Relaxed structures from a DFT study of an N vacancy near the interface of SiO2 on GaN(1-100)

They can include metastable forms and reference structures, such as a clean host or a free molecule. Learned potentials proposed many of the starting structures, and made any amorphous part.

A periodic cell (Ga80H4N79O70Si35, charge +1), relaxed in r2SCAN:
268
Lattice="12.7344 0 0 0 10.3688 0 -0.7418 0.9081 25.2844" pbc="T T T"
Ga 1.393 7.875 0.266
N 10.897 4.717 0.395
O 1.513 10.188 0.534
Ga 10.901 2.758 0.577
N 1.403 4.769 0.65
N 4.583 4.864 0.625
Ga 10.939 7.942 0.609
N 10.859 9.908 0.633
Ga 1.411 2.828 0.706
N 7.72 4.64 0.676
Ga 7.742 8.038 0.66
Ga 4.614 2.919 0.794
Ga 4.548 8.07 0.77
N 4.627 10.035 0.789
Ga 7.738 2.73 0.926
N 7.703 10.008 0.874
Ga 12.476 5.444 1.448
Ga 12.447 0.282 1.526
Ga 9.341 5.383 1.53
N 12.588 7.407 1.497
N 12.518 2.204 1.558
Ga 2.978 5.515 1.579
Ga 6.183 5.452 1.644
N 9.352 7.333 1.587
N 2.878 7.469 1.584
Ga 9.337 0.234 1.715
Ga 3.067 0.338 1.707
N 9.411 2.176 1.707
N 2.994 2.258 1.669
N 6.16 7.397 1.652
Ga 6.164 0.287 1.82
N 6.12 2.225 1.817
N 12.51 4.809 3.318
N 12.545 9.983 3.339
Ga 12.514 2.85 3.414
N 2.973 4.837 3.407
N 9.353 4.793 3.397
Ga 2.925 8.039 3.444
Ga 9.358 7.986 3.441
Ga 12.557 8.013 3.363
Ga 9.376 2.841 3.51
Ga 2.974 2.885 3.502
N 6.158 4.821 3.476
Ga 6.16 8.018 3.501
N 9.356 9.945 3.505
N 2.962 9.999 3.463
Ga 6.156 2.872 3.598
N 6.151 9.967 3.586
Ga 1.355 5.448 4.327
Ga 10.95 5.439 4.33
N 10.977 7.39 4.342
Ga 7.773 0.243 4.444
Ga 10.963 0.236 4.372
Ga 1.359 0.272 4.361
Ga 4.547 0.263 4.449
N 1.362 2.226 4.36
N 4.54 2.218 4.439
N 7.781 2.202 4.43
N 10.969 2.193 4.391
Ga 7.774 5.438 4.381
Ga 4.552 5.465 4.387
N 1.359 7.398 4.377
N 4.529 7.411 4.379
N 7.768 7.384 4.391
Ga 10.944 2.842 6.228
Ga 1.365 2.85 6.213
N 1.365 4.805 6.17
N 4.559 4.81 6.217
N 7.765 4.797 6.215
N 10.942 4.799 6.175
Ga 1.373 8.03 6.229
Ga 4.542 8.028 6.243
Ga 7.761 8.02 6.242
Ga 10.965 8.017 6.208
N 1.371 9.987 6.187
N 10.958 9.972 6.2
Ga 7.77 2.843 6.263
Ga 4.555 2.856 6.266
N 4.544 9.979 6.252
N 7.761 9.972 6.258
N 2.952 2.206 7.131
N 6.164 2.205 7.147
N 12.523 2.201 7.141
Ga 2.952 5.444 7.129
Ga 6.166 5.438 7.141
Ga 9.361 5.431 7.142
Ga 12.52 5.437 7.137
N 6.146 7.389 7.141
N 9.373 7.383 7.13
Ga -0.202 10.614 7.149
Ga 9.367 10.613 7.147
N 9.361 2.201 7.166
N -0.195 7.389 7.18
N 2.952 7.396 7.179
Ga 2.949 10.62 7.154
Ga 6.152 10.616 7.152
Ga -0.223 2.841 8.976
Ga 2.96 2.844 8.963
Ga 6.166 2.846 8.985
Ga 9.345 2.839 9.014
N -0.22 4.799 8.975
N 2.953 4.802 8.956
N 6.169 4.799 8.976
N 9.355 4.79 8.98
Ga -0.178 8.021 9.047
Ga 2.955 8.03 9.048
Ga 6.141 8.021 8.993
Ga 9.374 8.02 8.974
N -0.202 9.97 8.975
N 2.954 9.976 8.976
N 6.144 9.971 8.968
N 9.357 9.976 8.972
N 7.766 7.363 9.842
N 1.37 2.181 9.852
N 4.565 2.19 9.855
N 7.742 2.213 9.938
N 10.935 2.203 9.93
Ga 4.557 5.445 9.87
Ga 7.769 5.409 9.925
Ga 10.93 5.416 9.945
Ga 1.37 5.46 9.904
N 10.955 7.37 9.938
Ga 1.379 10.585 9.933
Ga 4.55 10.597 9.9
Ga 7.739 10.626 9.865
Ga 10.948 10.611 9.902
N 4.549 7.395 9.968
N 1.401 7.405 10.069
Ga 1.376 2.871 11.635
Ga 7.773 8.031 11.635
Ga 4.55 2.846 11.66
N 1.36 4.835 11.712
N 4.558 4.805 11.672
N 4.53 9.96 11.716
N 7.722 9.977 11.661
N 10.949 9.952 11.715
Ga 7.712 2.834 11.806
Ga 10.941 2.849 11.773
N 7.785 4.776 11.782
N 10.905 4.797 11.796
Ga 4.572 8.026 11.844
Ga 10.958 8.003 11.768
N 1.385 9.935 11.756
Ga 1.411 8.016 12.02
N 2.949 2.226 12.517
N -0.165 2.148 12.608
N 9.336 2.147 12.633
Ga 6.146 5.375 12.648
N 6.249 7.332 12.602
N 9.32 7.417 12.642
Ga 9.325 10.582 12.586
N 6.09 2.139 12.713
Ga -0.215 5.369 12.749
Ga 2.982 5.42 12.656
Ga -0.205 10.547 12.691
Ga 6.134 10.546 12.657
Ga 2.962 10.614 12.719
Ga 9.337 5.435 12.809
N -0.243 7.323 12.909
N 3.099 7.376 13.118
H 9.363 2.422 13.617
Si 0.031 2.759 14.244
Si 2.892 2.866 14.162
O 6.002 4.404 14.179
O 2.88 4.453 14.155
O 6.085 9.537 14.18
O 9.167 9.772 14.183
H 2.902 10.261 14.194
Si 5.761 2.832 14.324
O -0.201 4.341 14.253
Si 6.37 7.966 14.251
Si 9.217 8.176 14.251
O -0.233 9.618 14.269
Si 12.147 8.077 14.519
O 9.422 5.006 14.585
O 1.504 2.301 14.781
O 4.273 2.357 14.817
O 5.209 7.079 14.947
Si 3.632 7.485 14.913
O 7.827 7.599 14.885
O 10.602 7.741 14.939
O 11.644 1.917 15.049
O 6.673 2.129 15.425
O 3.693 8.906 15.746
O 0.164 7.404 15.775
O 2.851 6.444 15.868
Si 9.326 4.688 16.16
O 7.874 4.105 16.545
Si 11.348 2.279 16.592
O 10.352 3.517 16.6
Si 7.254 2.66 16.832
O 8.228 1.433 17.159
O 9.586 5.864 17.239
O 0.01 2.719 17.266
O 10.767 1.011 17.408
Si 0.085 7.566 17.398
Si 3.884 9.137 17.357
Si 2.761 6.389 17.497
O 0.42 9.127 17.658
O 2.799 10.278 17.745
O 1.213 6.535 17.946
O 3.569 7.691 18.033
O 6.27 2.884 18.079
O 5.271 9.574 18.102
Si 9.353 1.031 18.2
O 3.412 5.072 18.169
O 11.454 7.279 18.195
Si 10.098 6.511 18.621
Si 1.432 9.985 18.559
Si 0.406 2.508 18.814
O 9.043 9.975 18.821
O 0.782 0.973 19.088
O 1.613 3.472 19.14
O 8.918 7.468 19.175
Si 3.089 3.997 19.346
O 9.396 2.168 19.357
O 4.117 2.764 19.386
Si 5.705 2.526 19.537
Si 5.617 9.816 19.693
O 11.92 2.927 19.767
O 1.794 9.079 19.832
O 6.007 0.996 19.92
O 10.429 5.553 19.917
Si 8.559 8.866 19.872
O 6.952 8.974 20.128
Si 10.587 2.346 20.439
O 4.309 9.515 20.646
O 6.342 3.426 20.74
O 3.14 4.639 20.823
Si 2.891 8.761 20.945
O 10.936 0.865 20.987
O 3.23 7.204 20.959
O 8.157 5.309 21.14
O 5.467 5.85 21.213
O 9.463 9.047 21.236
Si 9.754 5.037 21.303
O 10.066 3.453 21.494
Si 6.672 4.798 21.522
Si 3.869 5.866 21.528
Si 10.725 9.876 21.835
O 12.078 8.938 21.96
O 2.046 9.073 22.318
O 10.341 5.734 22.689
Si 0.586 9.325 22.956
O 3.498 5.761 23.119
O 6.695 4.716 23.154
O 0.298 10.931 23.172
O 10.53 10.415 23.342
O 2.638 0.954 23.819
O 8.223 11.083 23.801
O 8.284 6.653 23.934
O 5.438 11.11 23.858
Si 9.888 6.463 24.07
O 5.635 6.864 24.121
Si 1.135 1.412 24.22
Si 6.908 5.893 24.229
Si 9.751 1.067 24.275
O 0.805 2.953 24.345
O 10.524 7.904 24.335
O 10.125 2.622 24.352
Si 4.05 6.625 24.353
H 7.053 8.773 24.433
Si 6.872 1.206 24.52
Si 4.054 1.349 24.476
O 4.082 2.941 24.529
O 3.44 8.093 24.493
O 6.962 2.777 24.645
H 0.702 5.922 24.942

A periodic cell (Ga80H4N79O70Si35, net moment 1 μB), relaxed in r2SCAN:
268
Lattice="12.7344 0 0 0 10.3688 0 -0.7418 0.9081 25.2844" pbc="T T T"
Ga 1.441 2.627 0.432
N 10.891 4.682 0.411
Ga 10.916 2.709 0.596
N 1.398 4.677 0.627
N 7.709 4.596 0.696
N 4.575 4.822 0.652
Ga 10.935 7.914 0.665
Ga 1.368 8.041 0.668
Ga 4.527 8.034 0.743
Ga 7.731 8.005 0.677
N 10.852 9.871 0.677
N 4.575 10.004 0.718
Ga 4.605 2.879 0.844
Ga 7.736 2.684 0.945
N 7.69 9.976 0.884
O 1.376 9.925 0.985
N 12.541 2.154 1.536
Ga 9.337 5.345 1.543
Ga 12.499 5.366 1.456
Ga 12.456 0.227 1.597
N 2.975 2.193 1.643
Ga 2.943 5.442 1.576
N 9.33 7.296 1.619
N 12.539 7.33 1.602
Ga 9.33 0.197 1.733
Ga 2.987 0.266 1.678
N 9.411 2.139 1.728
Ga 6.169 5.421 1.653
N 2.918 7.398 1.659
N 6.141 7.367 1.657
Ga 6.118 0.237 1.798
N 6.125 2.175 1.841
N 12.504 4.758 3.341
Ga 12.528 2.799 3.384
N 2.963 4.783 3.42
N 9.343 4.757 3.415
Ga 12.52 7.979 3.438
N 12.491 9.941 3.442
Ga 2.949 2.826 3.469
Ga 9.374 2.805 3.522
N 6.151 4.783 3.488
Ga 2.94 8.007 3.491
Ga 6.144 7.982 3.505
Ga 9.341 7.951 3.462
N 9.336 9.909 3.53
N 2.975 9.962 3.496
Ga 6.151 2.832 3.61
N 6.131 9.931 3.579
Ga 1.349 5.405 4.331
Ga 10.944 5.394 4.34
Ga 1.352 0.221 4.37
Ga 7.75 0.21 4.442
Ga 10.937 0.208 4.411
N 1.357 2.178 4.369
N 4.528 2.188 4.444
N 7.775 2.168 4.449
N 10.968 2.165 4.403
Ga 4.538 5.419 4.389
Ga 7.764 5.405 4.387
N 7.748 7.35 4.41
N 10.943 7.343 4.391
N 1.355 7.358 4.409
N 4.534 7.364 4.416
Ga 4.535 0.233 4.453
Ga 1.359 2.815 6.207
Ga 10.941 2.813 6.23
N 1.359 4.772 6.185
N 4.553 4.779 6.231
N 7.757 4.769 6.228
N 10.933 4.768 6.196
Ga 1.367 7.999 6.246
Ga 10.947 7.989 6.234
N 10.935 9.943 6.243
N 1.365 9.954 6.215
Ga 4.544 2.826 6.262
Ga 7.763 2.815 6.269
Ga 4.54 8 6.258
Ga 7.749 7.994 6.25
N 7.747 9.945 6.268
N 4.543 9.951 6.269
N 2.945 2.179 7.14
Ga 2.946 5.416 7.131
Ga 6.158 5.412 7.144
Ga 9.352 5.405 7.148
Ga 12.514 5.409 7.141
N 6.155 2.182 7.158
N 9.354 2.177 7.179
N 12.518 2.174 7.152
N -0.204 7.362 7.2
N 2.948 7.368 7.197
N 6.141 7.362 7.163
N 9.355 7.356 7.153
Ga -0.211 10.588 7.157
Ga 2.944 10.593 7.159
Ga 6.143 10.593 7.159
Ga 9.349 10.59 7.16
Ga -0.227 2.822 8.977
Ga 2.954 2.824 8.961
Ga 6.16 2.828 8.986
Ga 9.341 2.821 9.017
N -0.224 4.779 8.987
N 2.949 4.782 8.966
N 6.166 4.781 8.987
N 9.35 4.771 8.993
Ga 6.138 8.003 9.001
Ga 9.364 8.002 8.983
N -0.209 9.951 8.991
N 2.951 9.957 8.989
N 6.14 9.953 8.982
N 9.345 9.958 8.992
Ga -0.184 8.003 9.052
Ga 2.951 8.012 9.052
N 1.366 2.166 9.859
N 4.56 2.174 9.86
N 7.737 2.2 9.947
N 10.931 2.188 9.94
Ga 1.366 5.443 9.905
Ga 4.553 5.429 9.87
Ga 7.765 5.394 9.93
Ga 10.926 5.4 9.947
N 7.759 7.347 9.857
N 10.948 7.355 9.947
Ga 1.375 10.57 9.934
Ga 4.545 10.583 9.904
Ga 7.732 10.613 9.874
Ga 10.94 10.597 9.906
N 4.545 7.379 9.977
N 1.396 7.388 10.076
Ga 1.375 2.861 11.636
Ga 7.771 8.024 11.642
Ga 4.547 2.838 11.657
N 1.36 4.825 11.717
N 4.557 4.796 11.675
N 10.944 9.944 11.723
N 4.528 9.952 11.725
N 7.718 9.969 11.674
Ga 7.711 2.825 11.807
Ga 10.939 2.839 11.777
N 7.785 4.767 11.792
N 10.905 4.787 11.802
Ga 4.572 8.018 11.84
Ga 10.954 7.995 11.769
N 1.382 9.926 11.759
Ga 1.409 8.006 12.011
N 2.948 2.217 12.52
N -0.165 2.141 12.616
N 9.334 2.139 12.641
Ga 6.144 5.372 12.646
N 6.247 7.327 12.609
N 9.319 7.411 12.649
Ga 9.322 10.574 12.592
N 6.087 2.134 12.712
Ga -0.216 5.363 12.748
Ga 2.982 5.411 12.655
Ga -0.207 10.541 12.69
Ga 6.13 10.54 12.662
Ga 2.958 10.606 12.719
Ga 9.34 5.43 12.809
N -0.245 7.317 12.907
N 3.099 7.371 13.105
H 9.359 2.416 13.625
Si 0.039 2.759 14.246
Si 2.897 2.857 14.163
O 2.89 4.444 14.155
O 5.991 4.407 14.18
O 6.091 9.534 14.189
O 9.164 9.766 14.191
H 2.889 10.264 14.195
Si 5.759 2.833 14.316
O -0.185 4.341 14.256
Si 6.371 7.962 14.255
Si 9.218 8.17 14.256
O -0.237 9.616 14.27
Si 12.148 8.073 14.512
O 9.46 5.019 14.587
O 1.51 2.299 14.787
O 4.278 2.347 14.819
O 5.206 7.08 14.949
Si 3.63 7.493 14.887
O 7.828 7.592 14.891
O 10.605 7.74 14.942
O 11.656 1.929 15.065
O 6.692 2.15 15.41
O 3.686 8.916 15.715
O 2.835 6.453 15.826
O 0.176 7.395 15.755
Si 9.37 4.713 16.165
O 7.923 4.116 16.531
Si 11.37 2.291 16.61
O 10.43 3.576 16.616
Si 7.234 2.706 16.822
O 8.158 1.462 17.213
O 9.592 5.903 17.237
O 0.036 2.646 17.319
Si 3.919 9.136 17.324
O 10.72 1.032 17.378
Si 0.113 7.583 17.375
Si 2.785 6.393 17.455
O 0.449 9.147 17.611
O 2.833 10.273 17.736
O 1.246 6.561 17.928
O 6.193 3.004 18.01
O 3.647 7.666 17.979
O 5.327 9.592 18.015
O 3.405 5.042 18.082
Si 9.338 1.124 18.216
O 11.481 7.311 18.166
Si 10.11 6.581 18.603
Si 1.473 9.943 18.558
Si 0.444 2.449 18.868
O 9.065 10.104 18.914
O 1.683 3.385 19.143
O 8.944 7.574 19.114
O 0.815 0.907 19.156
O 9.436 2.353 19.27
Si 3.089 4.075 19.351
Si 5.771 2.621 19.517
O 4.193 2.929 19.57
Si 5.674 9.895 19.599
O 1.887 8.934 19.732
O 6.096 1.072 19.779
O 11.98 2.918 19.83
O 10.433 5.656 19.918
Si 8.588 8.932 19.892
O 6.971 9.033 20.103
Si 10.56 2.463 20.432
O 4.341 9.679 20.511
O 6.535 3.448 20.69
O 2.977 4.919 20.716
Si 2.962 8.914 20.928
O 10.73 0.989 21.02
O 8.157 5.46 21.157
O 5.437 5.773 21.195
O 3.412 7.42 21.241
Si 9.752 5.161 21.311
O 9.499 9.053 21.253
O 10.047 3.575 21.473
Si 6.713 4.821 21.521
Si 3.861 5.938 21.569
O -0.547 9.237 21.766
Si 10.734 9.962 21.82
O 2.119 9.509 22.157
O 10.361 5.808 22.699
Si 0.645 9.678 22.819
O 0.347 0.919 23.077
O 6.722 4.679 23.143
O 3.499 5.667 23.14
O 10.604 10.399 23.367
Si 1.346 2.148 23.455
O 2.71 1.21 23.632
O 8.263 11.02 23.828
O 5.473 11.122 23.848
O 8.272 6.61 23.96
Si 9.88 6.466 24.11
O 5.62 6.792 24.124
Si 6.903 5.841 24.249
O 0.573 8.814 24.168
Si 9.792 1.02 24.311
Si 4.08 1.389 24.437
O 10.149 2.582 24.361
Si 4.031 6.561 24.372
O 10.47 7.914 24.384
Si 6.909 1.177 24.528
O 3.434 8.034 24.483
H 7.027 8.722 24.452
O 4.222 2.977 24.571
O 7.056 2.746 24.654
H 0.685 5.97 24.963

A periodic cell (Ga80H4N79O70Si35, charge +2, net moment 1 μB), relaxed in r2SCAN:
268
Lattice="12.7344 0 0 0 10.3688 0 -0.7418 0.9081 25.2844" pbc="T T T"
O 1.542 10.066 0.349
N 10.923 4.702 0.369
Ga 10.934 2.736 0.544
Ga 1.439 7.851 0.514
Ga 1.446 2.766 0.624
N 1.43 4.721 0.634
N 4.606 4.831 0.599
Ga 10.97 7.913 0.633
N 10.904 9.873 0.61
N 7.738 4.612 0.653
Ga 7.775 8.011 0.655
Ga 4.647 2.879 0.756
Ga 4.594 8.047 0.795
N 4.671 10.005 0.754
N 7.752 9.986 0.844
Ga 7.777 2.698 0.887
Ga 12.464 0.258 1.506
N 12.561 2.172 1.519
Ga 9.361 5.358 1.519
Ga 12.504 5.391 1.451
N 3.017 2.218 1.623
Ga 6.207 5.422 1.634
Ga 3.007 5.457 1.583
N 9.376 7.308 1.586
N 12.578 7.354 1.571
Ga 9.376 0.213 1.697
Ga 3.1 0.303 1.651
N 9.449 2.155 1.68
N 2.965 7.415 1.664
N 6.202 7.368 1.654
Ga 6.207 0.263 1.794
N 6.157 2.2 1.779
N 12.532 4.775 3.315
N 12.574 9.96 3.32
Ga 12.547 2.82 3.392
N 2.998 4.799 3.404
N 9.375 4.772 3.382
Ga 9.38 7.965 3.442
Ga 12.567 7.992 3.414
N 2.984 9.978 3.421
Ga 2.997 2.848 3.473
Ga 9.403 2.821 3.489
N 6.18 4.796 3.461
Ga 2.969 8.017 3.496
Ga 6.192 7.995 3.504
N 9.384 9.925 3.486
Ga 6.185 2.847 3.569
N 6.179 9.946 3.559
Ga 1.388 0.253 4.344
N 1.39 2.202 4.341
Ga 1.379 5.422 4.324
Ga 10.97 5.415 4.326
Ga 4.575 0.247 4.423
Ga 7.799 0.226 4.429
Ga 10.986 0.222 4.362
N 4.567 2.198 4.411
N 7.806 2.185 4.408
N 10.996 2.175 4.37
Ga 4.577 5.439 4.382
Ga 7.796 5.419 4.371
N 1.386 7.376 4.392
N 4.571 7.387 4.398
N 7.794 7.364 4.392
N 10.987 7.367 4.36
Ga 1.385 2.838 6.197
Ga 4.574 2.843 6.244
Ga 7.789 2.832 6.245
Ga 10.964 2.831 6.213
N 1.383 4.792 6.164
N 4.577 4.796 6.209
N 7.782 4.786 6.204
N 10.959 4.786 6.169
Ga 1.393 8.018 6.241
Ga 7.781 8.01 6.242
Ga 10.978 8.007 6.22
N 1.392 9.975 6.171
N 4.563 9.97 6.23
N 7.78 9.962 6.242
N 10.978 9.962 6.189
Ga 4.569 8.018 6.253
N -0.192 2.195 7.127
N 2.972 2.199 7.114
N 6.182 2.199 7.13
N 9.38 2.195 7.15
Ga -0.198 5.429 7.131
Ga 2.971 5.436 7.121
Ga 6.183 5.43 7.132
Ga 9.377 5.423 7.134
N 6.17 7.382 7.147
N 9.387 7.376 7.137
Ga -0.182 10.609 7.136
Ga 2.969 10.614 7.139
Ga 6.17 10.611 7.137
Ga 9.384 10.608 7.135
N -0.178 7.382 7.184
N 2.975 7.39 7.182
Ga 2.972 2.847 8.945
N 2.964 4.804 8.95
Ga -0.21 2.844 8.962
Ga 6.177 2.848 8.968
Ga 9.357 2.841 8.998
N -0.208 4.801 8.971
N 6.177 4.801 8.967
N 9.366 4.792 8.973
Ga -0.165 8.026 9.047
Ga 2.971 8.035 9.049
Ga 6.156 8.025 8.995
Ga 9.385 8.023 8.976
N -0.188 9.974 8.965
N 2.968 9.979 8.963
N 6.157 9.975 8.956
N 9.369 9.978 8.963
N 1.383 2.19 9.841
N 4.574 2.198 9.84
N 7.777 7.371 9.849
N 7.753 2.219 9.922
N 10.947 2.212 9.918
Ga 7.776 5.417 9.91
Ga 10.941 5.423 9.935
Ga 1.381 5.468 9.897
Ga 4.566 5.454 9.861
N 10.968 7.377 9.94
Ga 1.394 10.593 9.92
Ga 4.562 10.606 9.886
Ga 7.751 10.632 9.854
Ga 10.96 10.62 9.887
N 4.563 7.404 9.974
N 1.415 7.414 10.071
Ga 1.383 2.892 11.619
Ga 4.548 2.868 11.638
Ga 7.777 8.047 11.64
N 4.558 4.827 11.666
N 1.366 4.856 11.71
N 1.396 9.954 11.748
N 4.538 9.977 11.707
N 7.73 9.993 11.657
N 10.958 9.969 11.702
Ga 7.717 2.85 11.784
Ga 10.945 2.866 11.758
N 7.782 4.792 11.765
N 10.91 4.816 11.792
Ga 4.582 8.045 11.848
Ga 10.968 8.022 11.765
Ga 1.419 8.036 12.016
N 2.951 2.248 12.511
N -0.158 2.174 12.598
N 9.34 2.164 12.618
Ga 6.152 5.398 12.636
N 6.252 7.355 12.624
N 9.331 7.438 12.643
Ga 6.141 10.573 12.642
Ga 9.335 10.599 12.576
N 6.087 2.166 12.686
Ga -0.211 5.393 12.743
Ga 2.988 5.442 12.657
Ga -0.198 10.575 12.668
Ga 2.973 10.636 12.705
Ga 9.331 5.458 12.778
N -0.228 7.35 12.925
N 3.104 7.403 13.14
H 9.361 2.443 13.602
Si 0.036 2.786 14.23
Si 2.891 2.89 14.152
O 5.979 4.434 14.169
O 2.869 4.478 14.158
O 6.089 9.584 14.179
O 9.205 9.791 14.178
H 2.923 10.28 14.181
Si 5.752 2.858 14.289
O -0.207 4.367 14.253
Si 6.379 8.014 14.261
Si 9.236 8.194 14.252
O -0.238 9.669 14.26
Si 12.158 8.129 14.519
O 9.323 5.062 14.561
O 1.504 2.325 14.784
O 4.272 2.381 14.808
Si 3.622 7.531 14.929
O 7.837 7.648 14.897
O 10.624 7.752 14.948
O 11.647 1.946 15.038
O 5.206 7.176 14.999
O 6.679 2.144 15.37
O 0.213 7.556 15.813
O 3.603 8.945 15.815
O 2.878 6.464 15.896
Si 9.218 4.732 16.124
Si 11.28 2.353 16.545
O 10.229 3.535 16.515
O 7.776 4.152 16.549
Si 7.193 2.683 16.793
O 8.162 1.456 17.148
O 9.501 5.891 17.217
O -0.107 2.894 17.259
O 10.734 1.082 17.388
Si 0.083 7.526 17.428
Si 3.809 9.15 17.413
Si 2.727 6.38 17.509
O 1.159 6.418 17.921
O 2.776 10.312 17.939
O 6.162 2.877 18.012
O 0.495 9.004 17.967
O 11.413 7.271 18.135
O 3.395 7.744 18.115
O 5.221 9.558 18.123
Si 9.318 1.13 18.176
O 3.424 5.097 18.202
Si 10.038 6.552 18.573
Si 1.362 10.121 18.656
Si 0.291 2.649 18.79
O 9.039 10.105 18.881
O 0.567 1.066 19.016
O 1.602 3.461 19.102
O 8.913 7.573 19.118
O 9.352 2.347 19.253
Si 3.06 4.012 19.356
Si 5.691 2.57 19.509
O 4.093 2.789 19.451
Si 5.645 9.857 19.676
O 11.865 3.074 19.809
O 6.003 1.037 19.898
O 10.368 5.626 19.886
Si 8.556 8.94 19.861
O 6.95 9.008 20.117
O 1.707 9.611 20.267
Si 10.476 2.516 20.4
O 6.38 3.488 20.665
O 4.361 9.541 20.684
O 3.035 4.665 20.831
O 3.191 7.218 20.826
O 10.752 1.034 20.96
O 8.092 5.476 21.117
Si 3.021 8.768 21.062
O 5.396 5.856 21.19
Si 9.683 5.165 21.284
O 9.419 9.111 21.253
O 9.922 3.571 21.474
Si 6.648 4.85 21.491
Si 3.807 5.879 21.503
O 12.08 9.172 21.455
Si 10.672 10.006 21.741
Si 0.799 9.737 21.809
O 2.075 8.926 22.404
O 10.341 5.825 22.644
O 0.533 11.061 22.692
O 6.692 4.712 23.116
O 3.435 5.851 23.084
O 10.711 10.432 23.298
O 2.739 0.867 23.726
O 8.319 11.024 23.773
O 5.517 11.084 23.822
O 8.295 6.643 23.928
Si 1.212 1.311 24.045
Si 9.903 6.484 24.066
O 5.638 6.835 24.084
Si 6.919 5.877 24.212
Si 9.843 1.027 24.251
O 10.198 2.587 24.324
O 0.852 2.838 24.275
O 10.542 7.923 24.335
Si 4.122 1.301 24.438
Si 4.056 6.628 24.352
H 7.062 8.739 24.428
Si 6.957 1.17 24.485
O 4.117 2.895 24.489
O 3.478 8.105 24.512
O 7.058 2.745 24.596
H 0.726 5.938 24.943
